Relaxed structures: Fm-3m TiN(100) on Fm-3m K2Se(110)

9 cells of TiN(100) on 2 of K2Se(110), with [02-1] along [1-1-2]; the film is strained by +4.2% and −1.8% in the plane and −0.3% along its normal. The learned potential PET-MAD placed the film on the substrate, for up to three pairs of terminations. DFT then relaxed up to 6 Å on each side of the interface, with the rest of the substrate held and the rest of the film rigid, and the same atoms of each slab alone.

The interface (28 K, 54 N, 14 Se and 54 Ti atoms), relaxed in r2SCAN+rVV10:
150
Lattice="5.3996 7.6361 0 -5.3996 7.6361 0 0 0 43.2" pbc="T T F"
K -2.704 5.866 6.847
K 2.695 5.866 6.847
K -2.705 9.407 6.851
K 2.695 9.407 6.851
Se -0.007 7.634 6.989
Se 5.392 7.634 6.989
Se 2.693 3.818 9.445
Se 2.693 11.454 9.445
K -0.004 1.921 9.561
K -0.003 5.715 9.565
K -0.004 9.557 9.561
K -0.003 13.352 9.565
Se 0 0 12.212
K -2.7 5.727 12.212
K 2.7 5.727 12.212
Se 0 7.636 12.212
K -2.7 9.545 12.212
K 2.7 9.545 12.212
K 0 1.909 14.912
Se -2.7 3.818 14.912
Se 2.7 3.818 14.912
K 0 5.727 14.912
K 0 9.545 14.912
K 0 13.363 14.912
Se 0 0 17.612
K -2.7 5.727 17.612
K 2.7 5.727 17.612
Se 0 7.636 17.612
K -2.7 9.545 17.612
K 2.7 9.545 17.612
K 0.015 1.945 20.255
Se 2.708 3.831 20.295
K -0.014 5.696 20.256
K -0.01 9.55 20.293
Se 2.693 11.442 20.295
K 0.011 13.363 20.295
K -2.68 5.786 22.899
K 2.654 5.781 22.898
Se -0.054 7.599 22.905
Se -5.35 7.679 22.906
K -2.712 9.473 22.897
K 2.752 9.482 22.9
N -2.722 7.67 25.741
N 2.077 11.063 25.724
N -2.123 11.914 25.724
N 0.878 2.591 25.758
N -0.923 5.112 25.758
N 1.511 6.802 25.808
Ti -0.592 7.256 25.792
Ti -4.85 8.078 25.791
N 3.844 8.537 25.802
N -0.335 9.396 25.826
N 0.29 13.58 25.831
Ti -1.215 3 25.956
Ti 1.17 4.704 25.955
Ti -3.029 5.552 25.983
Ti 3.598 6.408 25.969
Ti 1.754 8.933 25.968
Ti -2.418 9.79 25.982
Ti -0.022 11.489 25.951
Ti 0.868 2.545 27.935
N -1.223 3.009 27.909
N 1.178 4.694 27.91
Ti -0.914 5.157 27.935
N -3.019 5.547 27.924
N 3.577 6.397 27.924
Ti 1.466 6.83 27.942
N -0.625 7.245 27.871
Ti -2.722 7.67 27.919
N -4.819 8.094 27.871
Ti 3.888 8.51 27.941
N 1.778 8.943 27.923
Ti -0.336 9.333 27.948
N -2.426 9.793 27.923
Ti 2.074 11.057 27.949
N -0.023 11.488 27.912
Ti -2.12 11.918 27.949
Ti 0.29 13.642 27.949
N 0.878 2.579 30.042
Ti -1.222 3.002 30
Ti 1.177 4.701 30
N -0.923 5.124 30.043
Ti -3.02 5.553 30.001
Ti 3.583 6.399 30.004
N 1.477 6.822 30.048
Ti -0.619 7.243 30.003
N -2.722 7.67 30.039
Ti -4.825 8.096 30.003
N 3.878 8.517 30.048
Ti 1.771 8.941 30.004
N -0.322 9.365 30.049
Ti -2.424 9.786 30.001
N 2.078 11.064 30.047
Ti -0.022 11.488 30.009
N -2.123 11.911 30.047
N 0.278 13.61 30.05
Ti 0.877 2.58 32.138
N -1.22 3.003 32.113
N 1.179 4.7 32.113
Ti -0.923 5.125 32.138
N -3.02 5.548 32.113
N 3.579 6.397 32.113
Ti 1.477 6.822 32.138
N -0.62 7.245 32.113
Ti -2.723 7.67 32.138
N -4.82 8.094 32.113
Ti 3.877 8.519 32.138
N 1.779 8.942 32.113
Ti -0.323 9.367 32.138
N -2.42 9.791 32.113
Ti 2.077 11.064 32.138
N -0.021 11.488 32.113
Ti -2.123 11.913 32.138
Ti 0.277 13.61 32.138
N 0.878 2.577 34.231
Ti -1.222 3.001 34.213
Ti 1.177 4.698 34.213
N -0.921 5.123 34.231
Ti -3.022 5.547 34.213
Ti 3.577 6.395 34.213
N 1.478 6.819 34.231
Ti -0.623 7.244 34.213
N -2.721 7.668 34.231
Ti -4.822 8.092 34.213
N 3.878 8.517 34.231
Ti 1.777 8.941 34.213
N -0.321 9.365 34.231
Ti -2.422 9.789 34.213
N 2.078 11.062 34.231
Ti -0.023 11.486 34.213
N -2.121 11.91 34.231
N 0.279 13.607 34.231
Ti 0.879 2.576 36.2
Ti -0.921 5.122 36.2
Ti 1.479 6.819 36.2
Ti -2.721 7.667 36.2
Ti 3.878 8.516 36.2
Ti -0.321 9.364 36.2
Ti 2.079 11.061 36.2
Ti -2.121 11.909 36.2
Ti 0.279 13.606 36.2
N -1.22 3.003 36.367
N 1.18 4.699 36.367
N -3.02 5.548 36.367
N 3.58 6.396 36.367
N -0.62 7.245 36.367
N -4.82 8.093 36.367
N 1.78 8.942 36.367
N -2.42 9.79 36.367
N -0.02 11.487 36.367

The strained slab of Fm-3m TiN(100) alone (54 N and 54 Ti atoms), relaxed in r2SCAN+rVV10:
108
Lattice="5.3996 7.6361 0 -5.3996 7.6361 0 0 0 24" pbc="T T F"
N 0.88 2.578 6.703
N -0.92 5.124 6.703
N 1.48 6.821 6.703
N -2.72 7.669 6.703
N 3.88 8.518 6.703
N -0.32 9.366 6.703
N 2.08 11.063 6.703
N -2.12 11.912 6.703
N 0.28 13.609 6.703
Ti -1.22 3.002 6.866
Ti 1.18 4.699 6.866
Ti -3.02 5.548 6.866
Ti 3.579 6.397 6.866
Ti -0.62 7.244 6.866
Ti -4.82 8.094 6.866
Ti 1.779 8.943 6.866
Ti -2.42 9.79 6.866
Ti -0.021 11.487 6.866
N -1.22 3.003 8.833
N 1.18 4.699 8.833
N -3.02 5.548 8.833
N 3.58 6.397 8.833
N -0.62 7.245 8.833
N -4.819 8.093 8.833
N 1.78 8.942 8.833
N -2.42 9.79 8.833
N -0.02 11.487 8.833
Ti 0.88 2.578 8.873
Ti -0.92 5.124 8.874
Ti 1.48 6.821 8.873
Ti -2.72 7.669 8.873
Ti 3.88 8.518 8.873
Ti -0.32 9.367 8.873
Ti 2.08 11.063 8.873
Ti -2.119 11.912 8.873
Ti 0.28 13.608 8.873
Ti -1.22 3.003 10.928
Ti 1.181 4.7 10.928
Ti -3.019 5.548 10.928
Ti 3.58 6.397 10.928
Ti -0.619 7.245 10.928
Ti -4.819 8.094 10.928
Ti 1.78 8.942 10.928
Ti -2.42 9.791 10.928
Ti -0.02 11.488 10.928
N 0.88 2.579 10.976
N -0.919 5.124 10.975
N 1.48 6.821 10.975
N -2.719 7.669 10.975
N 3.88 8.518 10.975
N -0.32 9.366 10.975
N 2.08 11.063 10.975
N -2.119 11.912 10.975
N 0.28 13.609 10.975
N -1.218 3.003 13.039
N 1.182 4.7 13.039
N -3.018 5.548 13.039
N 3.582 6.397 13.039
N -0.618 7.245 13.039
N -4.818 8.094 13.039
N 1.782 8.942 13.039
N -2.418 9.791 13.039
N -0.018 11.488 13.039
Ti 0.879 2.58 13.065
Ti -0.92 5.125 13.065
Ti 1.48 6.822 13.065
Ti -2.72 7.67 13.065
Ti 3.879 8.519 13.065
Ti -0.32 9.367 13.065
Ti 2.079 11.064 13.065
Ti -2.12 11.913 13.065
Ti 0.28 13.61 13.065
Ti -1.22 3.001 15.139
Ti 1.18 4.698 15.139
Ti -3.02 5.547 15.139
Ti 3.58 6.395 15.139
Ti -0.62 7.244 15.139
Ti -4.82 8.092 15.139
Ti 1.78 8.941 15.139
Ti -2.42 9.789 15.139
Ti -0.02 11.486 15.139
N 0.881 2.577 15.158
N -0.919 5.123 15.158
N 1.481 6.82 15.158
N -2.719 7.668 15.158
N 3.881 8.517 15.158
N -0.319 9.365 15.158
N 2.081 11.062 15.158
N -2.119 11.91 15.158
N 0.281 13.607 15.158
Ti 0.881 2.576 17.126
Ti -0.919 5.122 17.126
Ti 1.481 6.819 17.126
Ti -2.718 7.667 17.126
Ti 3.881 8.516 17.126
Ti -0.319 9.364 17.126
Ti 2.081 11.061 17.126
Ti -2.119 11.909 17.126
Ti 0.281 13.606 17.126
N -1.217 3.003 17.293
N 1.182 4.699 17.293
N -3.017 5.548 17.293
N 3.582 6.396 17.293
N -0.618 7.245 17.293
N -4.817 8.093 17.293
N 1.782 8.942 17.293
N -2.417 9.79 17.293
N -0.018 11.487 17.293
